Relaxed structures from a DFT study of these cases:
- an O vacancy with added F near the interface of amorphous HfO2 on amorphous In3GaZn2O8
- an O vacancy near the interface of amorphous HfO2 on amorphous In3GaZn2O8

They can include metastable forms and reference structures, such as a clean host or a free molecule. Learned potentials proposed many of the starting structures, and made any amorphous part.

A periodic cell (FGa10Hf40In30O160Zn20, charge +1), relaxed in r2SCAN:
261
Lattice="11 0 0 0 11 0 0 0 26.6804" pbc="T T T"
O 7.948 0.945 0.02
O 4.374 5.779 0.325
In 1.75 9.261 0.271
O 5.071 0.074 0.58
O 3.505 8.284 0.737
Ga 0.85 4.105 0.757
In 9.646 1.869 0.955
O 10.533 5.416 0.957
Zn 5.029 1.946 1.11
O 0.439 7.793 1.157
O 7.022 5.353 1.426
Zn 6.94 7.439 1.443
O 7.433 9.642 1.491
O 8.88 7.366 1.634
In 9.646 9.409 1.797
O 0.592 2.636 1.935
O 0.713 10.226 1.913
In 1.883 0.97 1.999
O 1.968 5.072 1.992
In 4.856 9.53 1.976
Zn 7.207 0.468 2.136
In 3.672 6.531 2.11
In 8.893 5.272 2.349
O 3.563 2.183 2.447
Zn 5.945 4.158 2.429
Ga 0.748 6.458 2.439
O 9.222 0.422 2.477
O 6.431 2.308 2.51
O 9.141 3.209 2.779
O 5.403 7.635 2.767
O 3.135 10.429 2.959
Zn 3.031 3.831 3.303
O 2.134 7.348 3.323
O 4.617 5.037 3.464
O 5.812 10.754 3.506
O 10.514 5.919 3.693
In 1.538 9.259 3.707
Zn 4.256 0.878 3.839
O 10.268 9.102 3.898
Zn 7.738 2.414 3.966
In 10.998 3.391 3.989
O 0.69 1.281 4.262
O 7.883 5.621 4.252
In 9.939 0.139 4.51
In 5.77 6.58 4.66
In 9.234 7.389 4.656
O 1.856 3.96 4.796
O 7.275 8.09 4.909
O 8.005 0.702 4.962
In 6.636 9.958 5.287
O 3.498 1.365 5.491
O 7.051 3.091 5.696
O 9.79 3.639 5.651
O 3.847 6.917 5.678
Ga 8.102 4.638 5.848
O 1.847 9.329 5.762
In 1.535 1.147 6.222
In 2.614 5.279 6.21
O 4.736 9.726 6.301
O 6.285 5.478 6.372
O 10.648 0.043 6.517
O 9.9 7.927 6.544
Ga 3.352 8.48 6.509
Ga 4.255 0.421 6.895
Zn 5.502 3.59 6.851
In 7.63 1.413 6.976
Zn 0.307 9.173 6.965
O 7.427 10.348 7.194
O 5.557 1.594 7.415
O 8.803 5.306 7.444
O 3.833 4.225 7.486
O 1.02 5.515 7.478
In 10.569 3.965 7.673
O 2.732 0.303 7.901
O 0.849 2.249 7.918
Ga 9.122 7.051 7.918
O 9.079 2.313 8.094
Zn 6.349 6.05 8.182
O 2.825 8.079 8.236
In 10.322 0.575 8.567
O 7.514 7.543 8.734
O 6.32 4.068 8.795
O 0.49 9.754 8.848
Zn 1.452 6.714 8.97
In 7.012 9.655 9.08
Zn 2.125 1.908 9.343
O 10.387 7.005 9.263
Zn 5.41 1.296 9.426
In 2.639 9.771 9.499
In 4.305 4.44 9.555
O 4.978 10.366 9.572
O 7.279 1.187 9.697
O 9.038 10.023 9.711
In 7.998 3.339 9.751
O 10.021 4.22 9.79
O 5.26 6.41 9.83
O 3.973 2.421 9.882
O 2.628 5.61 10.209
Ga 10.485 8.789 10.224
O 10.427 1.176 10.54
O 2.291 0.427 10.724
O 1.302 7.979 10.659
Ga 9.767 5.889 10.752
In 6.98 7.049 11.02
In 3.734 7.15 11.122
O 1.627 2.912 11.169
O 7.978 5.236 11.172
O 6.668 9.1 11.173
In 8.511 0.532 11.254
O 9.136 7.643 11.308
O 3.534 9.131 11.514
In 10.577 3.017 11.607
Ga 5.14 10.098 11.557
O 8.467 2.663 11.761
Zn 0.769 0.374 11.868
In 3.556 1.9 11.928
O 10.788 9.674 12.042
O 4.051 4.047 12.085
In 2.014 4.737 12.087
O 10.849 5.22 12.135
O 5.423 0.873 12.219
O 5.375 6.75 12.549
In 1.282 8.28 12.732
Zn 7.982 4.163 12.899
O 2.579 6.547 13.097
In 9.103 8.76 13.088
O 8.118 10.709 13.1
O 10.751 1.456 13.152
Ga 4.942 5.094 13.28
O 2.549 0.948 13.525
O 5.178 9.825 13.622
O 10.653 7.45 13.828
O 1.141 3.825 13.888
O 6.367 4.124 13.854
Zn 5.817 8.024 14.021
O 7.679 7.693 14.072
Hf 6.312 0.41 14.231
Hf 10.905 5.513 14.306
Zn 3.344 10.312 14.291
O 9.183 4.446 14.387
O 2.217 8.748 14.533
Zn 9.681 0.637 14.621
Hf 1.152 1.943 14.717
O 4.254 5.286 15.003
O 5.187 1.94 15.075
Hf 3.049 6.998 15.301
O 0.404 10.91 15.359
O 8 0.469 15.453
O 10.348 2.356 15.638
Zn 8.219 6.749 15.604
O 1.402 5.862 15.689
O 4.83 7.952 15.701
Hf 5.745 3.92 15.818
O 5.737 10.688 16.103
O 2.387 2.378 16.224
O 9.909 5.914 16.193
O 3.025 10.669 16.237
O 7.431 2.856 16.44
O 6.884 5.481 16.42
Hf 9.235 3.842 16.452
Hf 1.282 9.708 16.721
Hf 4.252 1.146 16.777
O 2.272 7.842 17.072
O 7.617 7.977 17.077
Hf 5.775 8.932 17.208
Hf 7.78 0.979 17.367
O 4.489 3.44 17.353
O 10.689 8.3 17.396
Hf 0.573 6.402 17.524
O 0.154 4.097 17.566
O 9.46 10.729 17.721
Hf 2.121 3.376 17.96
O 5.869 1.288 18.215
O 9.268 2.152 18.209
O 8.663 4.707 18.237
Hf 7.047 6.038 18.381
Hf 9.002 8.839 18.406
O 3.326 1.65 18.531
O 2.1 5.406 18.49
O 5.328 7.37 18.475
O 7.199 10.09 18.526
O 1.254 10.638 18.51
O 4.511 9.882 18.555
O 0.919 2.161 19.133
Hf 10.502 0.595 19.255
O 6.097 4.637 19.291
Hf 5.114 2.92 19.412
Hf 10.084 3.716 19.458
O 10.708 5.919 19.49
O 8.328 7.188 19.515
Hf 3.779 8.199 19.595
F 3.14 3.739 19.822
O 1.684 7.784 19.856
O 10.029 9.494 20.049
Hf 5.959 10.841 20.044
Hf 2.489 0.715 20.107
O 6.833 2.125 20.347
Hf 1.628 5.785 20.547
O 3.801 6.45 20.645
O 4.474 1.106 20.716
O 9.843 1.974 20.698
O 8.689 4.473 20.794
O 2.762 9.808 20.848
O 0.642 0.23 21.038
O 0.492 4.042 21.03
O 5.111 9.089 20.975
Hf 9.342 6.338 21.161
Hf 0.756 9.097 21.227
O 4.999 3.622 21.424
O 7.348 10.655 21.408
O 2.335 2.013 21.75
Hf 7.232 3.402 21.82
O 0.175 7.002 21.849
Hf 0.344 2.195 22.073
O 8.098 7.665 22.079
Hf 4.512 5.545 22.321
O 6.555 5.326 22.421
O 2.327 5.652 22.477
Hf 4.17 2.161 22.718
Hf 3.921 9.213 22.682
Hf 8.285 9.553 22.662
O 10.294 9.416 22.831
O 2.004 8.579 22.878
O 9.055 5.556 23.128
O 4.246 0.099 23.175
O 8.778 2.753 23.225
O 6.2 2.296 23.314
O 4.816 7.426 23.3
O 0.659 0.694 23.746
O 4.013 4.077 23.651
O 0.415 3.258 23.82
Hf 7.388 6.628 23.816
Hf 1.381 6.834 23.781
O 7.373 8.678 24.275
O 8.681 10.966 24.266
Hf 9.713 4.232 24.526
O 3.258 1.88 24.643
Hf 7.572 1.734 24.678
Hf 10.57 10.264 24.709
O 3.786 9.249 24.9
O 6.182 0.188 24.973
O 5.817 5.835 24.979
O 0.015 5.898 24.96
O 2.859 6.309 25.019
Hf 4.174 0.165 25.331
Hf 1.19 1.923 25.287
O 0.623 8.503 25.261
O 8.469 6.224 25.546
O 8.103 3.486 25.576
Hf 3.867 4.334 25.621
Hf 4.527 7.397 25.588
Hf 7.348 9.889 26.063
O 10.868 0.6 26.222
O 10.635 3.159 26.211
O 9.345 9.158 26.242
O 2.193 3.53 26.317
Zn 6.806 4.726 26.292
O 5.327 3.2 26.388
Hf 10.107 7.11 26.365
O 2.402 0.322 26.545
O 6.088 8.314 26.55

A periodic cell (FGa10Hf40In30O160Zn20, charge +1), relaxed in HSE06:
261
Lattice="11 0 0 0 11 0 0 0 26.6804" pbc="T T T"
O 4.479 5.759 0.214
In 1.774 9.27 0.305
O 5.06 0.062 0.583
O 3.534 8.277 0.691
Ga 0.853 4.112 0.775
O 10.548 5.425 0.939
In 9.644 1.864 0.988
Zn 5.091 1.952 1.124
O 0.477 7.795 1.152
O 7.08 5.326 1.375
Zn 6.945 7.42 1.398
O 7.42 9.688 1.464
O 8.899 7.391 1.583
In 9.63 9.424 1.814
O 0.622 2.634 1.932
O 2.009 5.1 1.944
O 0.719 10.227 1.915
In 1.895 0.971 2.011
In 3.725 6.509 2.02
In 4.87 9.533 1.997
Zn 7.223 0.426 2.326
In 8.931 5.295 2.342
O 3.583 2.171 2.447
Ga 0.801 6.475 2.445
O 9.243 0.423 2.491
O 6.475 2.309 2.514
Zn 6.037 4.171 2.464
O 5.413 7.628 2.719
O 9.187 3.228 2.763
O 3.127 10.415 2.932
O 2.209 7.379 3.248
Zn 3.066 3.846 3.279
O 4.65 5.056 3.401
O 5.78 10.72 3.57
O 10.53 5.984 3.665
In 1.549 9.244 3.705
Zn 4.226 0.863 3.862
O 10.267 9.103 3.89
Zn 7.802 2.447 3.984
In 0.017 3.365 4.015
O 7.904 5.622 4.218
O 0.676 1.28 4.295
In 9.946 0.121 4.533
O 1.864 4.019 4.738
In 5.748 6.593 4.653
In 9.229 7.392 4.662
O 7.267 8.098 4.845
O 8.011 0.679 4.942
In 6.627 9.931 5.338
O 3.457 1.304 5.516
O 9.785 3.65 5.628
O 7.051 3.093 5.675
O 3.824 6.896 5.678
O 1.831 9.279 5.749
Ga 8.074 4.654 5.842
In 2.587 5.261 6.232
In 1.518 1.095 6.263
O 6.31 5.515 6.33
O 4.728 9.691 6.325
O 10.645 0.006 6.524
O 9.872 7.906 6.547
Ga 3.337 8.453 6.521
Ga 4.241 0.383 6.923
In 7.6 1.421 6.947
Zn 5.493 3.58 6.865
Zn 0.299 9.137 6.976
O 7.434 10.355 7.206
O 5.548 1.557 7.401
O 8.803 5.285 7.435
O 3.822 4.243 7.484
O 0.993 5.482 7.478
In 10.55 3.939 7.662
O 2.715 0.253 7.914
O 0.828 2.221 7.915
Ga 9.114 7.019 7.927
O 9.058 2.283 8.064
Zn 6.331 6.032 8.157
O 2.791 8.075 8.242
In 10.27 0.544 8.56
O 7.502 7.529 8.721
O 6.315 4.061 8.791
O 0.447 9.734 8.86
Zn 1.439 6.685 8.975
In 7.007 9.633 9.081
O 10.367 6.989 9.28
Zn 5.403 1.295 9.419
Zn 2.104 1.896 9.359
In 4.286 4.426 9.532
In 2.586 9.749 9.519
O 5.005 10.362 9.564
O 7.27 1.231 9.732
In 7.991 3.325 9.744
O 9.005 10.011 9.729
O 9.999 4.201 9.781
O 5.238 6.384 9.819
O 3.96 2.421 9.891
O 2.633 5.603 10.233
Ga 10.459 8.764 10.241
O 10.388 1.165 10.509
O 2.286 0.406 10.744
O 1.285 7.983 10.688
Ga 9.754 5.866 10.76
In 6.961 7.019 10.974
In 3.735 7.136 11.112
O 1.611 2.911 11.175
O 7.963 5.228 11.155
O 6.634 9.044 11.161
In 8.493 0.544 11.255
O 9.111 7.615 11.317
O 3.539 9.102 11.49
Ga 5.132 10.079 11.528
In 10.575 2.991 11.57
Zn 0.709 0.332 11.818
O 8.485 2.671 11.768
In 3.526 1.872 11.925
O 4.012 4.016 12.115
In 2 4.728 12.083
O 10.837 5.197 12.143
O 10.746 9.64 12.054
O 5.392 0.84 12.223
O 5.36 6.721 12.542
In 1.264 8.273 12.748
Zn 8.005 4.175 12.891
O 10.768 1.449 13.141
O 2.536 6.532 13.148
In 9.07 8.749 13.068
O 8.058 10.687 13.061
Ga 4.928 5.068 13.264
O 2.592 0.976 13.583
O 5.151 9.798 13.626
O 6.369 4.108 13.822
O 10.65 7.452 13.839
O 1.162 3.858 13.908
Zn 5.808 8.003 14.007
O 7.679 7.763 14.149
Hf 6.308 0.364 14.194
Hf 10.931 5.535 14.322
Zn 3.324 10.308 14.307
O 9.164 4.551 14.406
O 2.193 8.738 14.573
Zn 9.708 0.669 14.667
Hf 1.111 1.975 14.655
O 4.282 5.281 15.001
O 5.204 1.921 15.075
Hf 3.049 6.972 15.301
O 8.001 0.464 15.429
O 0.408 10.892 15.386
Zn 8.256 6.754 15.619
O 10.376 2.398 15.671
O 4.818 7.931 15.713
Hf 5.791 3.923 15.77
O 1.448 5.8 15.771
O 5.732 10.677 16.1
O 2.396 2.327 16.203
O 9.977 5.959 16.211
O 3.037 10.653 16.296
O 7.45 2.845 16.441
Hf 9.234 3.868 16.416
O 6.91 5.471 16.425
Hf 4.239 1.189 16.731
Hf 1.286 9.72 16.709
O 2.267 7.789 17.118
O 7.598 7.952 17.125
Hf 5.756 8.926 17.206
Hf 7.772 0.959 17.33
O 4.548 3.393 17.298
O 10.702 8.278 17.448
O 0.118 4.127 17.562
Hf 0.603 6.411 17.564
O 9.447 10.706 17.707
Hf 1.989 3.332 17.861
O 5.818 1.252 18.155
O 8.67 4.713 18.213
O 9.23 2.111 18.29
Hf 7.065 6.005 18.395
Hf 8.987 8.828 18.411
O 5.311 7.381 18.499
O 7.186 10.095 18.528
O 1.214 10.723 18.507
O 4.503 9.878 18.586
O 3.288 1.889 18.652
O 2.17 5.168 18.715
Hf 10.439 0.601 19.245
O 0.83 2.221 19.179
Hf 5.178 2.898 19.282
O 6.008 4.643 19.259
Hf 10.092 3.752 19.419
O 10.724 5.917 19.514
O 8.328 7.19 19.547
Hf 3.778 8.194 19.607
O 1.671 7.784 19.872
Hf 5.925 10.829 20.03
Hf 2.428 0.759 20.127
O 10.001 9.539 20.05
O 6.778 2.041 20.248
Hf 1.591 5.826 20.636
O 4.451 1.113 20.722
O 8.661 4.469 20.732
O 3.779 6.477 20.693
O 9.662 2.042 20.806
O 2.697 9.854 20.856
O 0.569 0.297 21.036
F 4.182 3.686 21.011
O 5.062 9.121 21.009
O 0.441 4.057 21.094
Hf 9.318 6.324 21.163
Hf 0.708 9.131 21.235
O 7.352 10.687 21.387
Hf 7.773 2.937 21.688
O 2.297 2.008 21.772
O 6.609 5.947 21.929
O 0.149 7.019 21.884
Hf 0.289 2.228 22.152
O 6.389 4.554 22.226
O 8.298 7.743 22.161
Hf 4.528 5.677 22.392
O 2.341 5.699 22.529
Hf 4.168 2.131 22.698
Hf 3.836 9.286 22.678
Hf 8.302 9.637 22.679
O 10.312 9.512 22.842
O 1.94 8.632 22.886
O 6.303 2.207 23.071
O 8.974 5.446 23.095
O 4.208 0.147 23.207
O 9.032 2.551 23.323
O 4.651 7.517 23.313
O 4.086 4.037 23.549
O 0.653 0.739 23.775
Hf 7.479 6.707 23.83
Hf 1.379 6.885 23.818
O 0.487 3.32 23.861
O 7.363 8.717 24.255
O 8.665 10.965 24.301
O 3.271 1.934 24.633
Hf 9.742 4.266 24.568
Hf 7.552 1.751 24.695
O 5.814 5.857 24.73
Hf 10.568 10.294 24.748
O 10.994 5.946 24.943
O 3.751 9.298 24.909
O 6.161 0.235 24.978
O 2.862 6.285 25.026
Hf 1.181 1.948 25.317
O 0.634 8.539 25.288
Hf 4.157 0.199 25.368
O 8.019 3.579 25.423
Hf 3.842 4.303 25.536
O 8.495 6.273 25.528
Hf 4.528 7.436 25.542
Hf 7.345 9.938 26.086
O 10.871 0.622 26.243
O 10.596 3.166 26.229
Zn 6.718 4.76 26.241
O 9.345 9.191 26.245
O 5.3 3.176 26.32
O 2.178 3.559 26.303
Hf 10.117 7.154 26.405
O 6.121 8.286 26.478
O 2.394 0.355 26.551
O 7.975 1.02 26.639

A periodic cell (FGa10Hf40In30O160Zn20, charge -1), relaxed in HSE06:
261
Lattice="11 0 0 0 11 0 0 0 26.6804" pbc="T T T"
O 4.365 5.825 0.321
In 1.747 9.258 0.272
O 5.05 0.088 0.589
O 3.51 8.316 0.734
Ga 0.837 4.098 0.769
In 9.648 1.861 0.955
O 10.536 5.42 0.962
Zn 5.054 1.944 1.145
O 0.461 7.787 1.138
O 7.049 5.353 1.427
Zn 6.933 7.439 1.426
O 7.44 9.684 1.48
O 8.889 7.385 1.596
In 9.623 9.426 1.798
In 1.902 0.958 1.949
O 0.614 2.614 1.934
O 0.704 10.225 1.904
O 1.97 5.086 1.975
In 4.862 9.547 1.978
In 3.675 6.557 2.106
Zn 7.218 0.452 2.256
Zn 5.961 4.17 2.428
In 8.908 5.295 2.357
Ga 0.751 6.465 2.429
O 9.242 0.44 2.487
O 3.556 2.172 2.467
O 6.458 2.32 2.521
O 9.178 3.233 2.772
O 5.394 7.652 2.764
O 3.112 10.424 2.941
Zn 3.031 3.851 3.279
O 2.135 7.372 3.29
O 4.62 5.06 3.434
O 5.773 10.741 3.55
O 10.503 5.986 3.68
In 1.521 9.263 3.691
Zn 4.203 0.859 3.869
O 10.25 9.114 3.89
Zn 7.778 2.448 3.975
In 0.005 3.355 4.01
O 7.892 5.634 4.243
O 0.657 1.284 4.318
In 9.927 0.132 4.524
In 5.755 6.589 4.663
In 9.219 7.402 4.658
O 1.846 4.008 4.758
O 7.997 0.688 4.946
O 7.263 8.106 4.87
In 6.612 9.947 5.311
O 3.45 1.307 5.53
O 9.784 3.657 5.636
O 7.047 3.095 5.682
O 3.813 6.901 5.673
O 1.819 9.306 5.74
Ga 8.074 4.652 5.849
In 2.584 5.262 6.231
In 1.507 1.08 6.264
O 6.3 5.513 6.347
O 4.715 9.698 6.311
O 10.62 0.004 6.527
O 9.874 7.9 6.547
Ga 3.322 8.464 6.503
Ga 4.236 0.385 6.933
In 7.595 1.417 6.949
Zn 5.489 3.582 6.871
Zn 0.289 9.143 6.971
O 7.41 10.352 7.195
O 5.543 1.561 7.405
O 8.795 5.282 7.447
O 3.82 4.25 7.49
O 0.989 5.479 7.478
In 10.548 3.936 7.666
O 2.709 0.246 7.92
O 0.823 2.214 7.917
Ga 9.109 7.018 7.924
O 9.053 2.282 8.061
Zn 6.328 6.027 8.174
O 2.775 8.08 8.219
In 10.265 0.548 8.565
O 7.498 7.528 8.717
O 6.311 4.053 8.802
O 0.44 9.738 8.853
Zn 1.441 6.686 8.972
In 7 9.625 9.073
O 10.362 6.985 9.275
Zn 5.407 1.295 9.428
Zn 2.093 1.889 9.367
In 4.283 4.423 9.542
In 2.583 9.738 9.524
O 5.012 10.365 9.553
O 7.275 1.228 9.728
In 7.993 3.319 9.75
O 8.998 10.009 9.715
O 9.994 4.19 9.781
O 5.239 6.381 9.833
O 3.956 2.414 9.884
O 2.63 5.601 10.218
Ga 10.45 8.765 10.231
O 10.382 1.165 10.515
O 2.28 0.398 10.747
O 1.284 7.993 10.663
Ga 9.742 5.857 10.751
In 6.957 7.015 10.999
In 3.735 7.117 11.146
O 1.606 2.91 11.154
O 7.956 5.217 11.159
O 6.638 9.044 11.153
In 8.491 0.536 11.258
O 9.102 7.61 11.306
O 3.557 9.098 11.459
Ga 5.142 10.082 11.535
In 10.573 2.981 11.61
Zn 0.712 0.333 11.838
O 8.475 2.661 11.77
In 3.529 1.873 11.923
O 10.735 9.637 12.033
O 4.025 4.022 12.098
In 2 4.716 12.075
O 10.835 5.195 12.119
O 5.398 0.849 12.208
O 5.372 6.718 12.556
In 1.248 8.255 12.722
Zn 7.972 4.149 12.906
O 2.568 6.528 13.073
In 9.064 8.745 13.066
O 8.055 10.675 13.058
O 10.786 1.449 13.15
Ga 4.917 5.066 13.286
O 2.603 0.994 13.577
O 5.168 9.812 13.619
O 10.633 7.441 13.805
O 1.149 3.846 13.881
O 6.35 4.113 13.854
Zn 5.808 8.014 14.021
O 7.675 7.723 14.116
Hf 6.316 0.385 14.22
Hf 10.896 5.511 14.291
Zn 3.331 10.323 14.298
O 9.167 4.478 14.388
O 2.237 8.733 14.476
Zn 9.732 0.674 14.684
Hf 1.146 1.976 14.712
O 4.253 5.282 15.006
O 5.213 1.927 15.091
Hf 3.041 6.999 15.285
O 8.012 0.482 15.425
O 0.435 10.896 15.372
Zn 8.221 6.736 15.619
O 10.397 2.38 15.669
O 1.404 5.856 15.672
O 4.824 7.942 15.715
Hf 5.759 3.912 15.82
O 5.76 10.68 16.111
O 2.406 2.373 16.236
O 9.936 5.916 16.175
O 3.045 10.643 16.263
O 7.451 2.858 16.435
Hf 9.265 3.836 16.443
O 6.866 5.485 16.433
Hf 1.284 9.718 16.737
Hf 4.254 1.147 16.775
O 2.239 7.837 17.031
O 7.621 7.969 17.102
Hf 5.78 8.924 17.218
Hf 7.789 0.978 17.347
O 4.51 3.433 17.357
O 10.687 8.293 17.417
Hf 0.57 6.391 17.508
O 0.16 4.108 17.591
O 9.463 10.723 17.719
Hf 2.119 3.375 17.961
O 5.882 1.296 18.218
O 9.258 2.134 18.24
O 8.68 4.713 18.215
Hf 7.081 6.001 18.396
Hf 9.004 8.84 18.418
O 3.334 1.653 18.534
O 2.104 5.413 18.492
O 5.34 7.38 18.5
O 7.206 10.099 18.531
O 1.25 10.645 18.527
O 4.535 9.883 18.581
O 0.927 2.162 19.143
Hf 10.496 0.608 19.253
O 6.096 4.638 19.319
Hf 5.12 2.931 19.414
Hf 10.064 3.725 19.446
O 10.724 5.943 19.506
O 8.337 7.19 19.531
Hf 3.826 8.21 19.637
F 3.147 3.739 19.813
O 1.725 7.804 19.879
Hf 5.974 10.882 20.043
Hf 2.484 0.732 20.109
O 10.036 9.506 20.057
O 6.809 2.108 20.376
Hf 1.63 5.803 20.537
O 4.463 1.116 20.724
O 9.849 1.986 20.703
O 3.815 6.454 20.667
O 8.68 4.487 20.791
O 2.767 9.834 20.872
O 0.642 0.247 21.039
O 0.484 4.058 21.027
O 5.119 9.11 21.007
Hf 9.357 6.339 21.158
Hf 0.768 9.112 21.224
O 4.99 3.635 21.44
O 7.362 10.645 21.402
O 2.334 2.026 21.759
Hf 7.22 3.414 21.815
O 0.188 7.021 21.856
Hf 0.343 2.219 22.062
O 8.113 7.664 22.088
Hf 4.509 5.554 22.342
O 6.55 5.337 22.439
O 2.324 5.658 22.477
Hf 4.17 2.174 22.723
Hf 3.918 9.237 22.694
Hf 8.297 9.553 22.657
O 10.305 9.423 22.834
O 2.007 8.591 22.883
O 9.062 5.566 23.124
O 4.255 0.119 23.19
O 8.774 2.772 23.218
O 6.199 2.308 23.316
O 4.805 7.446 23.309
O 0.653 0.712 23.742
O 4.016 4.083 23.674
O 0.398 3.269 23.824
Hf 7.402 6.637 23.817
Hf 1.38 6.846 23.771
O 8.691 10.969 24.244
O 7.394 8.686 24.277
Hf 9.701 4.26 24.533
Hf 7.592 1.739 24.661
O 3.248 1.883 24.651
Hf 10.575 10.278 24.704
O 3.788 9.271 24.898
O 6.187 0.207 24.988
O 0.021 5.918 24.962
O 5.822 5.863 24.986
O 2.865 6.327 25.012
Hf 4.178 0.181 25.339
Hf 1.179 1.945 25.274
O 0.629 8.525 25.263
O 8.081 3.506 25.545
O 8.489 6.217 25.534
Hf 3.847 4.372 25.635
Hf 4.534 7.425 25.586
Hf 7.363 9.918 26.077
O 10.879 0.616 26.21
O 10.618 3.165 26.221
O 9.358 9.178 26.239
O 2.173 3.55 26.307
Zn 6.793 4.729 26.296
Hf 10.107 7.127 26.376
O 2.398 0.315 26.545
O 5.281 3.255 26.456
O 6.089 8.341 26.541
O 7.991 0.97 26.648
